Relaxed surfaces of Ba2SrTi2O7 (I4/mmm)

Miller indices refer to the conventional cell with roughly a = 4.0 Å, c = 21.4 Å. A slab's termination, or an adsorbate's site, needn't be the most stable one. Unless it was free, the lattice is the bulk crystal's, which may come from another functional.

A (001) slab with H added as an adsorbate (8 Ba, 1 H, 28 O, 4 Sr and 8 Ti atoms, net moment 0.4 μB), relaxed in r2SCAN with the first 28 atoms held:
49
Lattice="7.929 0 0 0 7.929 0 0 0 23.6397" pbc="T T F"
O 0 0 6.674
O 3.964 0 6.674
Ba 1.982 1.982 6.71
Ba 5.947 1.982 6.71
O 0 3.964 6.674
O 3.964 3.964 6.674
Ba 1.982 5.947 6.71
Ba 5.947 5.947 6.71
Ti 0 0 8.6
O 1.982 0 8.635
Ti 3.964 0 8.6
O 5.947 0 8.635
O 0 1.982 8.635
O 3.964 1.982 8.635
Ti 0 3.964 8.6
O 1.982 3.964 8.635
Ti 3.964 3.964 8.6
O 5.947 3.964 8.635
O 0 5.947 8.635
O 3.964 5.947 8.635
O 0 0 10.57
O 3.964 0 10.57
Sr 1.982 1.982 10.57
Sr 5.947 1.982 10.57
O 0 3.964 10.57
O 3.964 3.964 10.57
Sr 1.982 5.947 10.57
Sr 5.947 5.947 10.57
Ti 0 0 12.369
O 3.964 1.976 12.499
O 1.976 3.964 12.499
Ti 3.965 3.965 12.512
O 5.953 3.964 12.499
O 3.964 5.953 12.499
O 1.935 0 12.576
Ti 3.964 0 12.56
O 5.994 0 12.576
O 0 1.935 12.576
Ti 0 3.965 12.56
O 0 5.994 12.576
O 3.964 0 14.456
Ba 2.019 2.019 14.459
Ba 5.91 2.019 14.459
O 0 3.964 14.456
O 3.964 3.965 14.462
Ba 2.019 5.91 14.459
Ba 5.91 5.911 14.46
O 0 0 15.005
H 0.003 0.001 15.971

A (001) slab (8 Ba, 28 O, 4 Sr and 8 Ti atoms), relaxed in r2SCAN with the first 28 atoms held:
48
Lattice="7.929 0 0 0 7.929 0 0 0 23.6397" pbc="T T F"
O 0 0 6.674
O 3.964 0 6.674
Ba 1.982 1.982 6.71
Ba 5.947 1.982 6.71
O 0 3.964 6.674
O 3.964 3.964 6.674
Ba 1.982 5.947 6.71
Ba 5.947 5.947 6.71
Ti 0 0 8.6
O 1.982 0 8.635
Ti 3.964 0 8.6
O 5.947 0 8.635
O 0 1.982 8.635
O 3.964 1.982 8.635
Ti 0 3.964 8.6
O 1.982 3.964 8.635
Ti 3.964 3.964 8.6
O 5.947 3.964 8.635
O 0 5.947 8.635
O 3.964 5.947 8.635
O 0 0 10.57
O 3.964 0 10.57
Sr 1.982 1.982 10.57
Sr 5.947 1.982 10.57
O 0 3.964 10.57
O 3.964 3.964 10.57
Sr 1.982 5.947 10.57
Sr 5.947 5.947 10.57
Ti 0 0 12.541
O 1.982 0 12.505
Ti 3.964 0 12.541
O 5.947 0 12.505
O 0 1.982 12.505
O 3.964 1.982 12.505
Ti 0 3.965 12.541
O 1.982 3.964 12.505
Ti 3.965 3.965 12.54
O 5.947 3.964 12.505
O 0 5.946 12.506
O 3.964 5.947 12.505
Ba 1.983 1.983 14.428
Ba 5.946 1.983 14.428
Ba 1.983 5.946 14.428
Ba 5.946 5.947 14.428
O 0 0 14.465
O 3.964 0 14.466
O 0 3.964 14.466
O 3.964 3.965 14.466

A (001) slab (8 Ba, 28 O, 4 Sr and 8 Ti atoms), relaxed in HSE06+D4 with the first 28 atoms held:
48
Lattice="7.929 0 0 0 7.929 0 0 0 23.6397" pbc="T T F"
O 0 0 6.674
O 3.964 0 6.674
Ba 1.982 1.982 6.71
Ba 5.947 1.982 6.71
O 0 3.964 6.674
O 3.964 3.964 6.674
Ba 1.982 5.947 6.71
Ba 5.947 5.947 6.71
Ti 0 0 8.6
O 1.982 0 8.635
Ti 3.964 0 8.6
O 5.947 0 8.635
O 0 1.982 8.635
O 3.964 1.982 8.635
Ti 0 3.964 8.6
O 1.982 3.964 8.635
Ti 3.964 3.964 8.6
O 5.947 3.964 8.635
O 0 5.947 8.635
O 3.964 5.947 8.635
O 0 0 10.57
O 3.964 0 10.57
Sr 1.982 1.982 10.57
Sr 5.947 1.982 10.57
O 0 3.964 10.57
O 3.964 3.964 10.57
Sr 1.982 5.947 10.57
Sr 5.947 5.947 10.57
Ti 0 0 12.517
O 1.982 0 12.482
Ti 3.964 0 12.517
O 5.947 0 12.482
O 0 1.982 12.482
O 3.964 1.982 12.482
Ti 0 3.964 12.517
O 1.982 3.964 12.482
Ti 3.964 3.964 12.517
O 5.947 3.964 12.482
O 0 5.947 12.482
O 3.964 5.947 12.482
O 0 0 14.418
O 3.964 0 14.418
Ba 1.982 1.982 14.374
Ba 5.947 1.982 14.374
O 0 3.964 14.418
O 3.964 3.964 14.418
Ba 1.982 5.947 14.374
Ba 5.947 5.947 14.374

A (001) slab with H added as an adsorbate (8 Ba, 1 H, 28 O, 4 Sr and 8 Ti atoms, net moment 1 μB), relaxed in HSE06+D4 with the first 28 atoms held:
49
Lattice="7.929 0 0 0 7.929 0 0 0 23.6397" pbc="T T F"
O 0 0 6.674
O 3.964 0 6.674
Ba 1.982 1.982 6.71
Ba 5.947 1.982 6.71
O 0 3.964 6.674
O 3.964 3.964 6.674
Ba 1.982 5.947 6.71
Ba 5.947 5.947 6.71
Ti 0 0 8.6
O 1.982 0 8.635
Ti 3.964 0 8.6
O 5.947 0 8.635
O 0 1.982 8.635
O 3.964 1.982 8.635
Ti 0 3.964 8.6
O 1.982 3.964 8.635
Ti 3.964 3.964 8.6
O 5.947 3.964 8.635
O 0 5.947 8.635
O 3.964 5.947 8.635
O 0 0 10.57
O 3.964 0 10.57
Sr 1.982 1.982 10.57
Sr 5.947 1.982 10.57
O 0 3.964 10.57
O 3.964 3.964 10.57
Sr 1.982 5.947 10.57
Sr 5.947 5.947 10.57
Ti 0 0 12.349
O 1.932 0 12.547
Ti 3.964 0 12.527
O 5.996 0 12.547
O 0 1.932 12.549
O 3.964 1.976 12.474
Ti 0 3.965 12.529
O 1.976 3.965 12.474
Ti 3.965 3.965 12.485
O 5.953 3.965 12.474
O 0 5.997 12.549
O 3.964 5.953 12.473
O 3.964 0 14.398
Ba 2.02 2.018 14.408
Ba 5.909 2.018 14.408
O 0 3.964 14.403
O 3.964 3.964 14.409
Ba 2.02 5.911 14.408
Ba 5.909 5.911 14.408
O 0 0 14.916
H 0 0 15.878
